Relaxed structures: Fm-3m NdSb(100) on F-43m AlSb(110)

4 cells of NdSb(100) on 3 of AlSb(110), with [001] along [001]; the film is strained by +2.4% and −3.5% in the plane and +0.4% along its normal. The learned potential PET-MAD placed the film on the substrate, for up to three pairs of terminations. DFT then relaxed up to 6 Å on each side of the interface, with the rest of the substrate held and the rest of the film rigid, and the same atoms of each slab alone.

The interface (33 Al, 16 Nd and 49 Sb atoms), relaxed in r2SCAN+rVV10:
98
Lattice="0 6.1652 0 -13.0783 0 0 0 0 48" pbc="T T F"
Sb -10.903 1.735 6.661
Sb -6.543 1.735 6.661
Sb -2.184 1.735 6.661
Al -8.726 0.486 7.471
Al -4.366 0.486 7.471
Al -0.007 0.486 7.471
Al -10.896 3.056 8.989
Al -6.537 3.056 8.989
Al -2.177 3.056 8.989
Sb -13.076 4.606 9.128
Sb -8.717 4.606 9.128
Sb -4.357 4.606 9.128
Sb -10.897 1.57 11.242
Sb -6.538 1.57 11.242
Sb -2.178 1.57 11.242
Al -8.72 0.02 11.287
Al -4.36 0.02 11.287
Al -0.001 0.02 11.287
Al -10.899 3.083 13.444
Al -6.539 3.083 13.444
Al -2.18 3.083 13.444
Sb -8.719 4.624 13.444
Sb -4.359 4.624 13.444
Sb 0 4.624 13.444
Al -8.719 0 15.624
Al -4.359 0 15.624
Al 0 0 15.624
Sb -10.899 1.541 15.624
Sb -6.539 1.541 15.624
Sb -2.18 1.541 15.624
Al -10.899 3.083 17.804
Al -6.539 3.083 17.804
Al -2.18 3.083 17.804
Sb -8.719 4.624 17.804
Sb -4.359 4.624 17.804
Sb 0 4.624 17.804
Al -8.719 0 19.983
Al -4.359 0 19.983
Al 0 0 19.983
Sb -10.899 1.541 19.983
Sb -6.539 1.541 19.983
Sb -2.18 1.541 19.983
Al -10.899 3.083 22.163
Al -6.539 3.083 22.163
Al -2.18 3.083 22.163
Sb -8.719 4.624 22.163
Sb -4.359 4.624 22.163
Sb 0 4.624 22.163
Al -8.72 0.078 24.255
Sb -10.939 1.531 24.309
Sb -6.5 1.531 24.31
Sb -2.18 1.546 24.377
Al -4.336 6.128 24.398
Al -0.025 6.128 24.398
Sb -8.72 4.642 26.338
Al -10.874 3.109 26.438
Al -6.565 3.11 26.437
Al -2.181 3.067 26.584
Sb -4.361 4.609 26.644
Sb 0 4.608 26.644
Al -8.72 0.113 28.367
Sb -2.182 1.379 28.702
Sb -10.828 1.739 28.681
Sb -6.613 1.74 28.681
Al -12.851 0.058 28.803
Al -4.591 0.058 28.803
Sb -2.182 2.992 31.223
Sb -12.069 6.01 31.437
Sb -5.373 6.01 31.437
Nd -8.721 0.181 31.513
Nd -11.906 2.972 31.498
Nd -5.535 2.972 31.498
Sb -8.721 3.281 31.484
Nd -2.182 6.043 31.582
Sb -11.999 2.946 34.631
Sb -5.442 2.946 34.631
Nd -2.182 2.922 34.638
Nd -8.721 3.008 34.628
Sb -8.721 6.086 34.648
Nd -12.001 6.035 34.655
Nd -5.442 6.035 34.655
Sb -2.182 6.014 34.668
Nd -11.988 2.953 37.826
Sb -8.723 2.955 37.801
Nd -5.449 2.953 37.826
Sb -2.184 2.955 37.801
Sb -11.993 6.038 37.801
Nd -8.718 6.035 37.826
Sb -5.454 6.038 37.801
Nd -2.179 6.035 37.826
Nd -8.721 2.964 40.975
Nd -2.182 2.964 40.975
Nd -11.991 6.046 40.975
Nd -5.451 6.046 40.975
Sb -11.99 2.964 41.164
Sb -5.451 2.964 41.164
Sb -8.721 6.047 41.164
Sb -2.182 6.047 41.164

The strained slab of Fm-3m NdSb(100) alone (16 Nd and 16 Sb atoms), relaxed in r2SCAN+rVV10:
32
Lattice="0 6.1652 0 -13.0783 0 0 0 0 23.04" pbc="T T F"
Sb -8.732 2.998 6.699
Sb -2.192 2.998 6.699
Sb -12.001 6.081 6.699
Sb -5.462 6.081 6.699
Nd -12.001 2.998 6.889
Nd -5.462 2.998 6.889
Nd -8.731 6.081 6.889
Nd -2.192 6.081 6.889
Nd -8.732 2.993 9.945
Nd -2.192 2.993 9.945
Nd -12.001 6.076 9.945
Nd -5.462 6.076 9.945
Sb -12.001 2.993 9.996
Sb -5.462 2.993 9.996
Sb -8.732 6.076 9.996
Sb -2.193 6.076 9.996
Sb -8.735 2.989 13.145
Sb -2.196 2.989 13.145
Sb -12.004 6.071 13.145
Sb -5.465 6.071 13.145
Nd -11.999 2.986 13.171
Nd -5.46 2.986 13.171
Nd -8.73 6.069 13.171
Nd -2.191 6.069 13.171
Nd -8.732 2.997 16.319
Nd -2.193 2.997 16.319
Nd -12.002 6.08 16.319
Nd -5.463 6.08 16.319
Sb -12.002 2.997 16.509
Sb -5.463 2.997 16.509
Sb -8.732 6.08 16.509
Sb -2.193 6.08 16.509
